Relaxed structures: R-3c PrAlO3(10-14) on Fd-3m Si(110)

1 cell of PrAlO3(10-14) on 2 of Si(110), with [1-210] along [001]; the film is strained by +2.1% and +1.8% in the plane and −0.9% along its normal. The learned potential PET-MAD placed the film on the substrate, for up to three pairs of terminations. DFT then relaxed up to 6 Å on each side of the interface, with the rest of the substrate held and the rest of the film rigid, and the same atoms of each slab alone.

The interface (14 Al, 4 H, 42 O, 14 Pr and 48 Si atoms), relaxed in r2SCAN+rVV10:
122
Lattice="0 5.431 0 -7.6806 0 0 0 0 56" pbc="T T F"
H -7.673 2.223 7.127
H -3.832 2.223 7.127
H -5.749 4.58 7.127
H -1.909 4.58 7.127
Si -5.753 0.02 8.343
Si -1.913 0.02 8.343
Si -7.672 1.355 8.344
Si -3.832 1.355 8.344
Si -7.675 2.723 10.243
Si -3.835 2.723 10.243
Si -5.754 4.077 10.242
Si -1.914 4.077 10.242
Si -5.758 0.004 12.157
Si -1.918 0.004 12.157
Si -7.677 1.359 12.156
Si -3.836 1.359 12.156
Si -3.84 2.716 14.07
Si 0 2.716 14.07
Si -5.76 4.073 14.07
Si -1.92 4.073 14.07
Si -5.76 0 15.991
Si -1.92 0 15.991
Si -3.84 1.358 15.991
Si 0 1.358 15.991
Si -3.84 2.716 17.911
Si 0 2.716 17.911
Si -5.76 4.073 17.911
Si -1.92 4.073 17.911
Si -5.76 0 19.831
Si -1.92 0 19.831
Si -3.84 1.358 19.831
Si 0 1.358 19.831
Si -3.84 2.716 21.751
Si 0 2.716 21.751
Si -5.76 4.073 21.751
Si -1.92 4.073 21.751
Si -5.76 0 23.671
Si -1.92 0 23.671
Si -3.84 1.358 23.671
Si 0 1.358 23.671
Si -7.673 2.731 25.577
Si -3.851 2.707 25.604
Si -5.749 4.083 25.608
Si -1.935 4.068 25.589
Si -1.924 0.016 27.483
Si -0.003 1.344 27.456
Si -3.843 1.374 27.559
Si -5.761 5.429 27.557
Si -0.088 2.547 29.433
Si -3.692 2.833 29.428
Si -5.929 3.962 29.417
Si -1.831 4.23 29.465
O -3.177 1.965 30.861
O -6.471 4.822 30.857
Pr -0.875 0.686 31.844
Pr -4.733 0.603 32.07
Al -2.832 3.332 32.128
Al -6.702 3.425 32.127
O -0.934 3.22 32.227
O -4.754 3.534 32.253
O -6.592 1.802 33.06
O -2.734 4.968 33.069
O -2.923 2.182 33.547
O -6.829 4.594 33.521
O -4.777 0.508 34.599
Al -6.712 0.653 34.644
Al -2.836 0.673 34.643
O -0.931 0.816 34.721
Pr -4.763 3.386 34.685
Pr -0.942 3.364 34.672
O -6.571 2.183 35.793
O -2.801 4.568 35.787
O -3.008 1.845 36.134
O -6.76 4.901 36.138
O -0.97 3.227 37.235
Pr -4.795 0.653 37.288
Pr -0.953 0.661 37.294
Al -6.712 3.372 37.291
Al -2.871 3.371 37.291
O -4.773 3.516 37.345
O -6.671 1.897 38.47
O -2.732 4.869 38.475
O -2.932 2.13 38.737
O -6.869 4.589 38.736
O -4.834 0.511 39.861
Al -6.735 0.656 39.917
Al -2.895 0.656 39.917
Pr -4.816 3.377 39.92
Pr -0.979 3.369 39.914
O -0.956 0.8 39.971
O -6.596 2.153 41.101
O -2.854 4.612 41.096
O -3.052 1.873 41.362
O -6.796 4.846 41.363
Pr -4.842 0.653 42.541
Pr -0.999 0.661 42.546
O -1.017 3.227 42.487
Al -6.758 3.372 42.544
Al -2.918 3.371 42.544
O -4.819 3.516 42.598
O -6.72 1.842 43.687
O -2.814 4.899 43.695
O -2.96 2.167 44.042
O -6.854 4.572 44.035
O -4.846 0.58 45.183
Al -6.767 0.651 45.2
Al -2.919 0.659 45.199
O -1.003 0.732 45.241
Pr -4.848 3.382 45.184
Pr -1.016 3.363 45.194
O -6.712 2.178 46.243
O -2.903 4.564 46.246
O -2.974 1.889 46.808
O -6.791 4.856 46.806
Al -6.759 3.156 47.756
O -1.013 3.33 47.836
Al -2.931 3.588 47.761
Pr -4.855 0.646 47.921
Pr -1.015 0.669 47.914
O -4.854 3.413 47.867
O -6.759 1.683 48.834
O -2.911 5.059 48.837

The strained slab of R-3c PrAlO3(10-14) alone (14 Al, 42 O and 14 Pr atoms), relaxed in r2SCAN+rVV10:
70
Lattice="0 5.431 0 -7.6806 0 0 0 0 32" pbc="T T F"
O -2.882 1.698 7.117
O -6.712 5.063 7.12
Pr -0.924 0.689 8.049
Pr -4.765 0.643 8.056
O -0.927 3.307 8.106
O -4.769 3.449 8.143
Al -2.852 3.16 8.181
Al -6.709 3.6 8.185
O -6.654 1.873 9.116
O -2.785 4.887 9.113
O -2.897 2.213 9.712
O -6.773 4.548 9.716
O -4.782 0.554 10.668
Al -6.699 0.67 10.731
Al -2.867 0.661 10.731
O -0.94 0.774 10.738
Pr -4.773 3.399 10.734
Pr -0.942 3.363 10.746
O -6.596 2.203 11.866
O -2.815 4.56 11.859
O -2.987 1.819 12.243
O -6.758 4.94 12.253
O -0.973 3.233 13.318
Pr -4.799 0.66 13.371
Pr -0.956 0.668 13.377
Al -6.715 3.379 13.374
Al -2.874 3.378 13.374
O -4.776 3.522 13.428
O -6.674 1.904 14.553
O -2.735 4.875 14.558
O -2.936 2.137 14.82
O -6.872 4.595 14.819
O -4.837 0.518 15.944
Al -6.738 0.662 16
Al -2.898 0.663 16
Pr -4.819 3.383 16.003
Pr -0.982 3.375 15.997
O -0.959 0.807 16.054
O -6.599 2.16 17.184
O -2.857 4.619 17.179
O -3.055 1.88 17.445
O -6.799 4.852 17.447
Pr -4.845 0.66 18.624
Pr -1.002 0.668 18.629
O -1.02 3.233 18.57
Al -6.761 3.379 18.627
Al -2.921 3.378 18.627
O -4.822 3.522 18.681
O -6.724 1.849 19.77
O -2.817 4.906 19.778
O -2.963 2.173 20.125
O -6.857 4.579 20.118
O -4.849 0.587 21.266
Al -6.771 0.658 21.283
Al -2.922 0.666 21.282
O -1.006 0.739 21.324
Pr -4.852 3.389 21.267
Pr -1.019 3.369 21.277
O -6.715 2.185 22.326
O -2.906 4.571 22.329
O -2.977 1.895 22.891
O -6.794 4.863 22.889
Al -6.762 3.163 23.839
Al -2.934 3.594 23.844
O -1.016 3.337 23.919
O -4.857 3.42 23.95
Pr -4.858 0.652 24.004
Pr -1.018 0.676 23.997
O -6.762 1.689 24.917
O -2.914 5.065 24.92
